Relaxed structures from a DFT study of As on Ga's site near the interface of Al2O3 on As-terminated In0.5Ga0.5As(001)

They can include metastable forms and reference structures, such as a clean host or a free molecule. Learned potentials proposed many of the starting structures, and made any amorphous part.

A periodic cell (Al58As57Ga23H4In24O81), relaxed in HSE06:
247
Lattice="11.849 0 0 0 11.7451 0 -0.5169 -0.4714 31.2563" pbc="T T T"
As 0.924 0.719 0.214
As 7.941 2.064 0.235
As 4.133 4.653 0.163
As 8.122 7.726 0.257
As 10.637 4.801 0.376
H 5.227 5.687 0.377
As 0.644 6.472 0.466
As 3.461 9.329 0.631
As 9.602 9.674 0.631
In 5.791 8.699 1.537
In 11.792 2.732 1.552
Ga 2.651 11.455 1.589
Ga 8.514 -0.017 1.715
In 5.717 2.909 1.671
Ga 2.606 5.669 1.839
Ga 9.003 5.909 1.847
In 11.691 8.583 1.864
As 4.106 1.282 3.013
As 10.063 1.367 3.084
As 7.375 4.39 3.1
As 4.19 7.12 3.113
As 7.249 10.154 3.185
As 1.396 4.107 3.272
As 1.393 10.107 3.282
As 10.138 7.264 3.498
Ga 2.84 2.727 4.65
Ga 8.676 2.808 4.573
Ga 2.807 8.554 4.595
In 5.656 11.629 4.631
In 11.555 11.587 4.622
In 5.707 5.693 4.68
In 11.708 5.622 4.771
Ga 8.645 8.731 4.75
As 1.332 1.33 6.059
As 7.297 1.345 6.087
As 7.285 7.202 6.149
As 4.164 10.01 6.056
As 4.166 4.183 6.167
As 10.013 4.215 6.155
As 1.452 7.162 6.152
As 10.032 10.169 6.193
Ga 8.664 -0.093 7.603
In 11.662 2.789 7.607
Ga 2.793 5.69 7.604
Ga 8.684 5.753 7.597
In 5.741 8.668 7.648
In 11.675 8.654 7.59
As 2.809 11.601 7.619
In 5.767 2.775 7.673
As 10.059 1.334 9.072
As 1.407 4.267 9.083
As 7.338 4.303 9.107
As 4.14 7.165 9.074
As 10.054 7.218 9.083
As 1.398 10.106 9.142
As 7.322 10.185 9.092
As 4.196 1.389 9.26
Ga 8.729 2.832 10.535
In 11.631 5.722 10.549
In 11.655 -0.098 10.569
Ga 2.786 2.878 10.615
In 5.714 5.74 10.595
Ga 2.801 8.603 10.572
Ga 8.702 8.721 10.562
In 5.799 -0.125 10.666
As 1.386 1.404 12.019
As 1.366 7.177 12.026
As 7.308 7.244 12.019
As 4.193 10.06 12.014
As 7.396 1.423 12.062
As 10.089 4.226 12.058
As 4.14 4.294 12.125
As 10.09 10.179 12.055
Ga 2.798 -0.143 13.321
Ga 8.663 5.727 13.415
Ga 8.788 -0.003 13.514
Ga 2.677 5.71 13.535
In -0.18 8.671 13.521
In -0.166 2.811 13.625
In 5.807 2.855 13.582
In 5.76 8.651 13.62
As 4.146 1.263 14.805
As 1.431 10.265 14.836
As 9.979 7.158 14.885
As 7.415 10.288 14.907
As 4.014 7.154 14.977
As 7.322 4.44 15.075
As 10.143 1.362 15.176
As 1.384 4.269 15.167
Ga 8.79 8.799 16.325
Ga 2.854 8.894 16.314
In 5.633 -0.18 16.382
Ga 2.782 2.542 16.424
Ga 8.71 2.956 16.487
In 11.527 5.81 16.501
In -0.073 -0.21 16.628
In 5.519 5.736 16.595
As 0.746 8.002 17.512
As 6.581 7.992 17.521
H 8.434 0.345 17.735
As 2.145 0.585 17.795
As 7.325 1.381 17.769
As 4.576 3.52 17.765
As 10.649 9.493 17.927
As 4.695 9.629 17.888
As 9.996 4.523 18.254
H 1.062 7.707 18.963
Al 3.014 3.96 19.448
O 9.598 -0.222 19.744
O 1.414 4.671 19.756
O 6.884 5.91 19.831
Al -0.16 3.755 19.87
Al 6.92 7.855 19.914
O -0.001 1.969 19.965
Al 8.637 5.724 19.98
Al 1.573 1.06 20.088
Al 7.47 1.753 20.197
O 6.946 9.624 20.198
O 4.516 0.364 20.322
O 8.778 7.496 20.4
Al 10.403 1.063 20.504
O 9.137 2.349 20.523
Al 8.331 10.685 20.518
O 3.827 5.174 20.564
Al 5.622 10.828 20.61
O 2.75 2.508 20.663
O 6.102 2.803 20.71
Al 4.505 1.974 20.764
O 7.12 0.176 20.943
Al 5.48 5.758 20.879
Al 2.137 5.848 21.047
O 5.455 7.523 21.09
O 1.127 -0.115 21.282
O 2.637 7.528 21.405
O 11.154 3.873 21.594
O 8.749 4.968 21.605
O 0.397 6.391 21.602
Al 9.839 8.259 21.662
O -0.309 8.892 21.845
O 9.138 9.889 21.876
Al 9.342 3.333 22.018
Al 4.143 8.328 22.008
O 4.734 10.044 22.01
O 10.5 0.753 22.281
O 6.247 5.135 22.405
Al 1.084 7.857 22.385
Al 0.643 10.405 22.367
O 4.422 2.663 22.498
Al 6.186 3.334 22.46
O 1.998 4.77 22.502
O 7.801 2.558 22.644
Al 0.199 4.991 22.634
Al 2.72 3.203 22.729
Al 7.929 5.901 22.921
O 9.27 7.178 22.983
O 1.928 9.402 23.026
Al 9.733 10.861 23.223
Al 11.421 1.855 23.328
O 1.246 2.435 23.296
Al 4.795 10.984 23.573
O 5.895 0.752 23.748
O 10.109 3.008 23.673
O 4.103 7.728 23.712
O 11.406 10.734 23.819
O 8.469 0.031 24.014
Al 7.473 1.491 24.017
O 3.542 0.518 24.11
O 1.237 7.302 24.083
O 7.086 7.049 24.236
O 6.124 3.156 24.309
O -0.399 5.176 24.319
Al 4.64 1.944 24.429
O 8.322 4.86 24.382
O 6.128 10.011 24.365
O 9.042 9.446 24.517
O 3.228 3.298 24.604
Al 8.801 7.724 24.619
Al 2.58 8.573 24.553
Al 5.388 7.184 24.779
O 3.765 9.972 24.841
Al 9.965 4.295 24.898
O -0.013 1.399 24.996
Al 7.706 10.455 24.952
Al 6.679 4.641 25.093
Al 1.538 2.39 25.196
O 5.107 5.479 25.253
Al 0.82 6.094 25.32
Al -0.123 -0.28 25.395
Al 3.025 -0.295 25.662
O 7.899 1.67 25.807
Al 3.595 4.612 25.796
O 2.477 5.903 25.934
O 9.58 6.988 25.948
O 1.361 10.741 25.93
Al 5.316 9.846 25.983
O 0.996 3.682 26.227
O 2.466 1.302 26.27
O 4.944 1.977 26.252
O 5.325 8.09 26.308
O 2.23 8.435 26.308
O 9.863 3.454 26.446
O 10.334 0.056 26.482
Al 9.523 1.672 26.605
O 7.107 10.25 26.586
O 6.82 4.104 26.739
Al 6.555 2.342 26.754
O 0.301 6.709 26.908
O 4.416 11.109 26.868
Al 10.589 7.557 27.236
O 11.15 9.254 27.259
Al 1.142 9.554 27.334
O 3.51 3.852 27.437
Al 3.503 2.033 27.524
Al 2.156 6.984 27.466
Al 1.118 3.654 27.963
Al 5.211 7.617 28.042
Al 10.634 10.828 27.984
O 3.841 6.524 28.241
Al 7.694 10.019 28.247
Al 9.697 3.709 28.306
Al 6.763 4.851 28.335
O 9.376 1.936 28.371
O 6.898 2.027 28.418
O 6.595 6.585 28.416
O 8.407 8.468 28.37
O 0.475 11.123 28.369
O 1.857 2.124 28.605
O 1.787 8.447 28.647
Al 4.756 11.22 28.632
O 11.363 4.104 28.661
O 8.468 4.918 28.745
O 1.692 5.291 28.684
O 9.051 11.118 28.703
O 10.342 6.759 28.82
O 4.711 9.155 28.774
O 4.458 1.336 28.884
Al 3.624 4.884 28.956
O 6.55 11.173 28.998
Al 8.443 6.862 29.088
Al 7.994 0.806 29.195
O 5.431 4.103 29.196
O 2.988 11.036 29.184
Al 1.561 0.455 29.343
Al -0.076 5.737 29.307
Al 3.07 9.274 29.578
Al 5.665 2.361 29.688
H 9.499 9.403 30.455

A periodic cell (Al116As113Ga47H8In48O162, charge +2), relaxed in HSE06:
494
Lattice="11.849 11.7451 0 -11.849 11.7451 0 -0.5169 -0.4714 31.2563" pbc="T T T"
As 4.151 4.731 0.204
As -10.913 12.474 0.222
As 0.932 12.471 0.221
As -3.896 13.803 0.239
As 7.954 13.806 0.246
As 4.169 16.5 0.214
As -3.73 7.726 0.287
As -3.728 19.478 0.272
As -1.211 4.829 0.41
H 5.238 5.778 0.398
As -1.2 16.585 0.395
H 5.271 17.533 0.401
As 0.659 6.485 0.494
As 0.669 18.245 0.474
As 3.457 9.35 0.632
As -8.383 9.353 0.634
As 9.597 9.691 0.64
As -2.255 9.684 0.663
In -0.049 2.748 1.547
In -6.05 8.723 1.53
In 5.79 8.72 1.525
In -0.04 14.501 1.54
Ga -9.173 11.485 1.583
Ga 2.664 11.48 1.601
In -6.096 14.725 1.631
Ga 8.517 11.743 1.744
In 5.726 14.701 1.654
Ga -3.329 11.747 1.755
In -0.154 20.348 1.848
Ga 2.621 5.712 1.903
Ga -2.846 5.925 1.887
In -0.141 8.606 1.869
Ga 2.624 17.481 1.896
Ga -2.835 17.684 1.868
As -7.706 13.085 2.979
As 4.123 13.072 3
As -4.473 4.404 3.122
As -1.755 13.137 3.101
As 10.086 13.143 3.114
As -4.459 16.162 3.112
As 4.18 7.203 3.17
As -4.617 10.165 3.221
As 7.232 10.173 3.197
As 4.193 18.964 3.192
As 1.4 4.095 3.307
As 1.396 10.133 3.291
As 1.423 15.862 3.278
As 1.392 21.885 3.271
As -1.702 7.298 3.513
As -1.697 19.049 3.508
In 11.55 11.563 4.632
In -6.159 11.74 4.61
In 5.646 11.671 4.627
Ga -8.918 14.507 4.646
Ga -3.134 14.59 4.567
Ga 8.68 14.571 4.594
In 5.726 5.744 4.666
Ga 2.804 8.647 4.676
Ga 8.631 8.75 4.747
In -0.254 11.621 4.652
Ga 2.85 14.469 4.672
In -0.134 17.38 4.742
In 5.709 17.463 4.687
Ga 2.734 20.364 4.658
In -0.128 5.658 4.771
Ga -3.192 8.759 4.776
As -7.704 10.173 6.142
As 4.125 10.166 6.136
As -10.43 13.044 6.116
As 1.424 13.032 6.118
As -4.491 13.107 6.08
As 7.304 13.103 6.082
As -1.82 4.24 6.153
As 4.185 4.24 6.165
As -4.571 7.228 6.155
As 1.449 7.187 6.169
As 7.281 7.231 6.162
As -1.795 10.19 6.2
As 10.007 10.191 6.202
As -1.813 15.984 6.159
As 4.173 15.954 6.161
As 1.443 18.905 6.173
In -0.222 20.382 7.549
In -0.207 2.803 7.642
Ga 2.794 5.728 7.615
Ga -3.178 5.757 7.628
In -0.178 8.666 7.617
In 5.71 8.713 7.631
As -9.085 11.598 7.628
Ga 2.761 11.591 7.636
Ga -3.146 11.661 7.617
Ga 8.635 11.661 7.617
In -6.045 14.549 7.588
In -0.162 14.52 7.583
Ga 2.793 17.425 7.614
Ga -3.172 17.503 7.598
In -6.098 8.683 7.695
In 5.756 14.518 7.651
As -4.532 4.29 9.101
As 1.393 4.285 9.068
As -1.801 7.217 9.088
As 4.136 7.195 9.072
As -10.461 10.132 9.093
As 1.405 10.126 9.106
As -4.488 10.177 9.091
As 7.315 10.178 9.092
As -7.691 13.06 9.1
As -1.769 13.09 9.073
As 4.144 13.056 9.106
As 10.031 13.092 9.072
As -4.524 16.036 9.109
As 1.404 16 9.074
As 4.141 18.913 9.068
As -1.799 18.961 9.095
Ga -3.117 14.565 10.529
In -0.222 17.442 10.54
In -0.233 -0.071 10.571
Ga -3.148 2.835 10.552
Ga 2.705 2.834 10.568
In -0.239 5.72 10.561
In 5.697 5.75 10.575
Ga 2.765 8.627 10.558
Ga -3.142 8.701 10.59
Ga 8.681 8.714 10.564
In -6.063 11.556 10.629
In -0.191 11.612 10.556
In 5.743 11.615 10.61
Ga 2.778 14.547 10.551
In 5.708 17.475 10.597
Ga 2.833 20.343 10.577
As 1.368 1.382 12.021
As 4.132 4.237 12.045
As -4.551 7.227 12.02
As 1.361 7.165 12.009
As -7.665 10.06 12.021
As 4.178 10.057 12
As 10.082 10.163 12.039
As 1.378 13.126 12
As 7.354 13.145 12.027
As -4.495 13.155 12.012
As 1.355 18.926 11.99
As -4.55 18.972 12.01
As -1.776 4.221 12.058
As -1.769 10.173 12.053
As -1.77 15.962 12.05
As 4.124 15.993 12.064
Ga -9.06 11.596 13.342
Ga 2.79 11.594 13.32
Ga -3.2 5.713 13.431
Ga -3.196 17.457 13.414
Ga 2.665 5.668 13.497
In -0.189 8.655 13.511
Ga -3.097 11.725 13.498
Ga 8.757 11.735 13.499
Ga 2.677 17.425 13.497
In -0.188 20.403 13.511
In -0.189 2.808 13.629
In -6.088 8.635 13.623
In 5.747 8.647 13.596
In -0.169 14.538 13.608
In -6.058 14.584 13.563
In 5.79 14.586 13.566
As -10.436 10.248 14.825
As 1.418 10.247 14.817
As -7.706 13.004 14.807
As 4.14 13 14.8
As 4.012 7.124 14.926
As -1.878 7.152 14.875
As -4.452 10.277 14.906
As 7.402 10.269 14.891
As -1.875 18.893 14.867
As 4.004 18.88 14.941
As 1.382 4.25 15.149
As -4.547 4.417 15.063
As -1.724 13.091 15.143
As 1.381 16 15.137
As -4.543 16.163 15.053
As -1.726 1.343 15.157
Ga -3.072 8.781 16.32
Ga 8.776 8.779 16.311
Ga -9.008 8.872 16.295
Ga 2.844 8.866 16.278
In -6.229 11.555 16.394
In 5.622 11.552 16.379
Ga -9.071 14.279 16.432
Ga 2.783 14.28 16.422
Ga -3.155 2.942 16.489
In -0.33 5.798 16.492
Ga -3.15 14.685 16.479
In -0.327 17.539 16.485
In 5.507 5.726 16.571
In -11.94 11.521 16.624
In -0.089 11.517 16.611
In 5.506 17.472 16.579
As -5.279 7.979 17.511
As 0.738 7.993 17.493
As 6.574 7.976 17.505
As 0.733 19.736 17.494
H -3.422 12.081 17.736
H 8.427 12.078 17.738
As -9.723 12.315 17.78
As 2.123 12.319 17.774
As -4.53 13.116 17.773
As 7.315 13.111 17.774
As -7.275 15.269 17.754
As 4.573 15.27 17.754
As -1.209 9.475 17.916
As -7.17 9.596 17.866
As 4.681 9.591 17.851
As -1.214 21.217 17.912
As -1.857 16.258 18.246
As -1.856 4.512 18.25
H 1.059 7.701 18.944
H 1.054 19.446 18.944
Al 3.018 3.957 19.447
Al 3.017 15.701 19.446
O -2.244 11.514 19.739
O 9.608 11.514 19.738
O 1.416 4.666 19.755
O -4.968 5.91 19.826
O 1.415 16.412 19.755
O -4.969 17.656 19.824
Al -0.157 3.75 19.869
Al -4.931 7.853 19.91
Al 6.917 7.854 19.906
Al -0.157 15.496 19.867
O 0 1.964 19.961
Al -3.214 5.721 19.978
O -0.001 13.71 19.959
Al -3.215 17.467 19.974
Al -10.277 12.799 20.078
Al 1.571 12.8 20.073
O -4.905 9.626 20.185
O 6.944 9.628 20.181
Al -4.382 13.495 20.205
Al 7.467 13.494 20.205
O -7.319 12.098 20.312
O 4.535 12.099 20.308
O -3.073 7.495 20.399
O -3.073 19.24 20.395
Al -1.445 1.058 20.501
O -2.713 2.343 20.52
Al -3.512 10.679 20.515
Al 8.339 10.679 20.513
Al -1.444 12.803 20.5
O -2.712 14.088 20.519
O 3.829 5.17 20.563
Al -6.212 10.829 20.636
Al 5.641 10.832 20.638
O -9.092 14.24 20.642
O 2.757 14.238 20.637
O 3.829 16.914 20.563
O -5.755 14.54 20.712
O 6.095 14.54 20.712
Al -7.347 13.704 20.773
Al 4.502 13.705 20.77
Al -6.369 5.756 20.879
Al 5.479 5.759 20.878
Al 2.138 5.844 21.047
O -4.716 11.916 20.956
O 7.136 11.916 20.96
Al 2.139 17.588 21.047
O -6.392 7.522 21.089
O 5.456 7.525 21.086
O -10.717 11.623 21.275
O 1.131 11.625 21.271
O 2.639 7.523 21.408
O 2.64 19.267 21.41
O -0.695 3.869 21.593
O -3.101 4.965 21.602
O 0.399 6.388 21.602
O -0.695 15.614 21.591
O -3.102 16.71 21.599
O 0.4 18.132 21.602
Al -2.008 8.253 21.663
Al -2.008 19.998 21.66
O -0.307 8.888 21.845
O -0.307 20.632 21.846
O -2.712 9.882 21.875
O 9.138 9.882 21.873
Al -2.508 3.33 22.015
Al -7.704 8.324 22.012
Al 4.144 8.327 22.01
O -7.108 10.042 22.02
O 4.741 10.044 22.019
Al -2.507 15.075 22.012
O -1.347 0.749 22.278
O -1.346 12.495 22.277
O -5.602 5.132 22.404
Al 1.085 7.854 22.387
Al -11.202 10.4 22.363
Al 0.647 10.403 22.36
O -5.602 16.878 22.402
Al 1.085 19.597 22.389
O 1.997 4.765 22.502
O -7.433 14.401 22.503
O 4.416 14.4 22.502
Al -5.667 15.078 22.461
Al 6.182 15.077 22.462
O 1.997 16.509 22.503
Al 0.198 4.989 22.632
O -4.051 14.301 22.64
O 7.798 14.301 22.642
Al 0.199 16.733 22.632
Al 2.72 3.203 22.748
Al 2.722 14.949 22.754
Al -3.919 5.897 22.921
Al -3.92 17.642 22.917
O -2.576 7.172 22.986
O -9.92 9.398 23.029
O 1.93 9.401 23.026
O -2.578 18.917 22.982
Al -2.113 10.856 23.22
Al 9.736 10.856 23.219
Al -0.428 1.851 23.328
O 1.248 2.427 23.304
Al -0.428 13.597 23.328
O 1.249 14.172 23.306
Al -7.052 10.98 23.583
Al 4.797 10.98 23.584
O -1.741 3.004 23.669
O -7.742 7.726 23.717
O 4.105 7.728 23.715
O -5.952 12.495 23.749
O -1.741 14.75 23.668
O -0.438 10.736 23.815
O 5.898 12.494 23.752
O -0.439 22.478 23.815
O -3.375 11.77 24.015
O 8.474 11.77 24.015
Al -4.371 13.23 24.01
Al 7.478 13.23 24.013
O 1.24 7.299 24.086
O -8.304 12.26 24.119
O 3.545 12.261 24.12
O 1.241 19.041 24.089
O -4.759 7.044 24.242
O -4.761 18.787 24.241
O -0.395 5.171 24.32
O -5.726 14.902 24.312
O 6.123 14.901 24.313
O -0.394 16.915 24.32
O -3.525 4.856 24.383
O -5.717 10.01 24.373
O 6.131 10.008 24.372
Al -7.206 13.686 24.432
Al 4.644 13.686 24.436
O -3.526 16.602 24.379
O -2.801 9.44 24.519
O 9.046 9.439 24.518
O 3.227 3.296 24.613
Al -3.043 7.719 24.623
Al -9.267 8.569 24.554
Al 2.581 8.572 24.552
O 3.23 15.043 24.614
Al -3.044 19.463 24.62
Al -6.457 7.183 24.784
Al 5.39 7.185 24.782
O -8.082 9.968 24.85
O 3.766 9.97 24.849
Al -1.883 4.291 24.893
Al -1.884 16.038 24.891
O -0.023 1.401 25.004
Al -4.136 10.45 24.956
Al 7.711 10.45 24.954
O -0.025 13.148 25.005
Al -5.167 4.641 25.096
Al -5.169 16.39 25.092
Al 1.533 2.387 25.204
Al 1.533 14.132 25.205
O 5.107 5.48 25.257
Al 0.823 6.09 25.321
O 5.111 17.224 25.261
Al 0.825 17.829 25.324
Al -11.972 11.462 25.391
Al -0.124 11.463 25.392
Al -8.823 11.447 25.668
Al 3.026 11.449 25.669
Al 3.599 4.612 25.801
O -3.943 13.415 25.802
O 7.905 13.414 25.805
Al 3.602 16.356 25.805
O 2.479 5.9 25.942
O -10.49 10.743 25.937
O 1.359 10.744 25.936
O 2.483 17.646 25.944
O -2.271 6.987 25.961
Al -6.528 9.844 25.989
Al 5.32 9.845 25.989
O -2.266 18.729 25.953
O 0.995 3.678 26.239
O 0.998 15.427 26.237
O -6.519 8.087 26.317
O 5.328 8.087 26.315
O 2.228 8.437 26.308
O -9.384 13.045 26.278
O 2.465 13.046 26.279
O -6.902 13.718 26.256
O 4.947 13.719 26.259
O 2.229 20.181 26.31
O -1.981 3.453 26.443
O -1.981 15.2 26.44
O -1.516 11.79 26.481
O 10.334 11.79 26.482
Al -2.316 1.666 26.595
O -4.736 10.245 26.593
O 7.111 10.249 26.591
Al -2.315 13.413 26.592
Al -5.287 14.089 26.743
Al 6.563 14.086 26.749
O 6.822 15.848 26.746
O -5.03 15.851 26.741
O 0.307 6.699 26.917
O -7.43 11.106 26.875
O 4.419 11.108 26.875
O 0.309 18.441 26.92
Al -1.25 7.547 27.242
Al -1.251 19.293 27.236
O -0.697 9.246 27.268
Al 1.142 9.553 27.335
O -0.696 20.991 27.265
Al 1.142 21.296 27.335
O 3.518 3.853 27.445
O 3.521 15.598 27.448
Al 2.16 6.99 27.462
Al -8.341 13.779 27.523
Al 3.508 13.779 27.527
Al 2.164 18.733 27.464
Al 1.113 3.648 27.973
Al -6.631 7.615 28.049
Al 5.214 7.616 28.047
Al -1.214 10.823 27.983
Al 10.635 10.821 27.982
Al 1.117 15.393 27.973
O 3.839 6.527 28.248
Al -2.151 3.707 28.291
Al -5.087 4.841 28.345
Al -4.154 10.019 28.254
Al 7.694 10.019 28.252
Al -2.151 15.454 28.288
Al -5.089 16.589 28.341
O 3.842 18.273 28.25
O -2.467 1.932 28.365
O -5.254 6.575 28.436
O 6.593 6.577 28.432
O -3.454 8.466 28.404
O 8.396 8.466 28.392
O -11.376 11.118 28.38
O 0.474 11.12 28.377
O -2.468 13.679 28.362
O -4.943 13.777 28.412
O 6.908 13.775 28.418
O 1.861 2.124 28.615
O 1.79 8.446 28.649
Al -7.088 11.221 28.634
Al 4.76 11.218 28.635
O 1.863 13.87 28.615
O -0.49 4.099 28.678
O 1.695 5.274 28.707
O -2.793 11.115 28.71
O 9.057 11.114 28.71
O -0.489 15.848 28.669
O 1.698 17.02 28.706
O 1.792 20.192 28.651
O -3.38 4.909 28.758
O -1.503 6.754 28.832
O -7.13 9.155 28.785
O 4.717 9.156 28.783
O -3.381 16.655 28.752
O -1.507 18.502 28.824
O -7.39 13.081 28.891
O 4.46 13.08 28.894
Al 3.618 4.889 28.96
O -5.293 11.182 29.002
O 6.556 11.18 29.004
Al 3.619 16.635 28.965
Al -3.407 6.853 29.092
Al -3.407 18.599 29.087
O -8.857 11.039 29.189
O 2.991 11.038 29.186
Al -3.845 12.553 29.18
Al 8.004 12.551 29.186
O -6.421 15.841 29.214
O 5.43 15.837 29.217
Al -0.072 5.73 29.322
Al -10.284 12.198 29.335
Al 1.564 12.198 29.34
Al -0.073 17.482 29.306
Al -8.775 9.277 29.573
Al 3.071 9.276 29.574
Al -6.173 14.097 29.674
Al 5.676 14.095 29.68
H 9.473 9.442 30.463
H -2.399 9.454 30.484
